Relaxed structures: P4/mmm Sr2Nb5O9(001) on P63/mmc Ru(10-10)

2 cells of Sr2Nb5O9(001) on 3 of Ru(10-10), with [100] along [0001]; the film is strained by +3.1% and −2.2% in the plane and −0.1% along its normal. The learned potential PET-MAD placed the film on the substrate, for up to three pairs of terminations. DFT then relaxed up to 6 Å on each side of the interface, with the rest of the substrate held and the rest of the film rigid, and the same atoms of each slab alone.

The interface (10 Nb, 18 O, 30 Ru and 4 Sr atoms), relaxed in r2SCAN+rVV10:
62
Lattice="0 4.2669 0 -8.0975 0 0 0 0 35.84" pbc="T T F"
Ru -8.097 3.196 6.846
Ru -5.397 3.196 6.846
Ru -2.698 3.196 6.846
Ru -6.746 1.063 7.508
Ru -4.047 1.063 7.508
Ru -1.348 1.063 7.508
Ru -6.749 3.199 9.032
Ru -4.05 3.199 9.032
Ru -1.35 3.199 9.032
Ru -5.399 1.065 9.801
Ru -2.699 1.065 9.801
Ru 0 1.065 9.801
Ru -5.399 3.2 11.386
Ru -2.7 3.2 11.386
Ru -0.001 3.2 11.386
Ru -6.748 1.066 12.136
Ru -1.35 1.066 12.149
Ru -4.05 1.066 12.15
Ru -6.749 3.199 13.684
Ru -4.037 3.199 13.724
Ru -1.364 3.199 13.723
Ru -5.388 1.065 14.502
Ru -2.7 1.065 14.549
Ru -0.012 1.065 14.5
Ru -8.073 3.199 15.977
Ru -5.423 3.199 15.979
Ru -2.701 3.198 16.048
Ru -6.752 1.065 16.748
Ru -4.065 1.065 16.79
Ru -1.334 1.065 16.789
Nb -4.697 3.195 18.491
Nb -0.68 3.194 18.488
O -4.636 1.061 18.911
O -0.741 1.061 18.909
O -6.738 3.194 18.997
O -2.689 3.194 19.061
O -6.737 1.061 20.933
Nb -4.71 1.06 21
O -2.688 1.061 20.991
Nb -0.666 1.061 21
Nb -6.736 3.195 20.976
Nb -2.687 3.195 21.02
Nb -4.715 3.194 22.946
Nb -0.662 3.193 22.946
O -4.717 1.06 23.147
O -0.658 1.06 23.146
O -6.738 3.195 23.162
O -2.689 3.195 23.193
Sr -6.732 1.069 24.844
Sr -2.683 1.069 24.844
O -4.718 3.186 25.081
O -0.669 3.186 25.081
O -4.704 1.062 27.037
O -0.655 1.062 27.037
O -6.735 3.208 27.036
Nb -4.706 3.204 27.035
O -2.686 3.208 27.036
Nb -0.658 3.204 27.035
Sr -6.714 1.085 28.636
Sr -2.665 1.085 28.636
O -4.734 3.161 28.979
O -0.685 3.161 28.979

The strained slab of P4/mmm Sr2Nb5O9(001) alone (10 Nb, 18 O and 4 Sr atoms), relaxed in r2SCAN+rVV10:
32
Lattice="0 4.2669 0 -8.0975 0 0 0 0 24" pbc="T T F"
O -4.713 1.054 7.013
O -0.665 1.054 7.013
O -6.738 3.187 6.986
O -2.689 3.187 6.986
Nb -4.714 3.188 7.092
Nb -0.665 3.188 7.093
Nb -4.714 1.054 9.043
Nb -0.665 1.054 9.043
Nb -6.738 3.188 9.046
Nb -2.689 3.188 9.046
O -6.738 1.054 9.132
O -2.689 1.054 9.131
Nb -4.715 3.186 11.066
Nb -0.666 3.186 11.066
O -4.713 1.053 11.231
O -0.664 1.053 11.231
O -6.739 3.187 11.206
O -2.69 3.187 11.206
Sr -6.734 1.062 12.911
Sr -2.685 1.062 12.911
O -4.72 3.179 13.148
O -0.671 3.179 13.148
O -4.705 1.055 15.104
O -0.656 1.055 15.104
O -6.736 3.201 15.103
Nb -4.708 3.197 15.102
O -2.688 3.201 15.103
Nb -0.659 3.197 15.102
Sr -6.716 1.078 16.703
Sr -2.667 1.078 16.703
O -4.735 3.154 17.046
O -0.687 3.154 17.046

The interface (10 Nb, 18 O, 30 Ru and 4 Sr atoms), relaxed in r2SCAN+rVV10:
62
Lattice="0 4.2669 0 -8.0975 0 0 0 0 35.84" pbc="T T F"
Ru -8.097 3.196 6.868
Ru -5.397 3.196 6.868
Ru -2.698 3.196 6.868
Ru -6.746 1.063 7.529
Ru -4.047 1.063 7.529
Ru -1.348 1.063 7.529
Ru -6.749 3.199 9.053
Ru -4.05 3.199 9.053
Ru -1.35 3.199 9.053
Ru -5.399 1.065 9.823
Ru -2.699 1.065 9.823
Ru 0 1.065 9.823
Ru -5.399 3.2 11.407
Ru -2.7 3.2 11.407
Ru -0.001 3.2 11.407
Ru -6.748 1.066 12.149
Ru -4.052 1.066 12.163
Ru -1.348 1.066 12.162
Ru -6.749 3.2 13.74
Ru -4.038 3.2 13.736
Ru -1.363 3.2 13.736
Ru -5.381 1.066 14.504
Ru -2.7 1.066 14.55
Ru -0.019 1.066 14.504
Ru -5.385 3.2 16.026
Ru -2.701 3.2 16.019
Ru -0.017 3.2 16.024
Ru -6.749 1.066 16.666
Ru -4.104 1.067 16.834
Ru -1.297 1.066 16.835
O -4.376 1.068 18.947
O -1.039 1.067 18.948
Sr -6.765 3.201 19.11
Sr -2.712 3.201 19.114
O -6.759 1.067 20.622
Nb -4.72 1.067 20.837
Nb -0.703 1.067 20.839
O -4.739 3.201 20.88
O -0.685 3.201 20.882
O -2.711 1.067 21.166
O -4.898 1.069 22.797
O -0.522 1.069 22.798
Sr -6.759 3.198 22.925
Sr -2.712 3.199 22.854
O -6.76 1.066 24.704
O -2.711 1.066 24.704
O -4.733 3.198 24.707
O -0.684 3.198 24.707
Nb -4.734 1.067 24.855
Nb -0.685 1.067 24.855
O -6.758 3.197 26.774
O -2.709 3.197 26.774
Nb -6.758 1.064 26.886
Nb -2.709 1.064 26.886
Nb -4.732 3.187 26.905
Nb -0.683 3.187 26.905
Nb -4.731 1.074 28.835
Nb -0.682 1.074 28.835
O -4.736 3.198 28.937
O -0.687 3.198 28.937
O -6.758 1.062 28.97
O -2.709 1.062 28.97

The strained slab of P4/mmm Sr2Nb5O9(001) alone (10 Nb, 18 O and 4 Sr atoms), relaxed in r2SCAN+rVV10:
32
Lattice="0 4.2669 0 -8.0975 0 0 0 0 24" pbc="T T F"
O -4.736 1.267 6.982
O -0.691 1.267 6.983
Sr -6.762 2.931 7.275
Sr -2.713 2.931 7.274
O -6.762 0.927 8.872
Nb -4.738 0.929 8.896
O -2.714 0.928 8.876
Nb -0.689 0.929 8.897
O -4.738 3.175 8.919
O -0.689 3.175 8.919
O -4.74 1.108 10.833
O -0.688 1.108 10.833
Sr -6.762 3.159 11.106
Sr -2.713 3.156 11.104
O -6.763 1.07 12.772
O -2.714 1.07 12.772
O -4.736 3.202 12.774
O -0.688 3.202 12.774
Nb -4.737 1.071 12.923
Nb -0.688 1.071 12.923
O -6.761 3.201 14.841
O -2.712 3.201 14.841
Nb -6.761 1.068 14.954
Nb -2.712 1.068 14.954
Nb -4.735 3.191 14.973
Nb -0.687 3.191 14.973
Nb -4.734 1.078 16.902
Nb -0.685 1.078 16.902
O -6.761 1.067 17.038
O -2.712 1.067 17.038
O -4.739 3.203 17.004
O -0.69 3.203 17.004
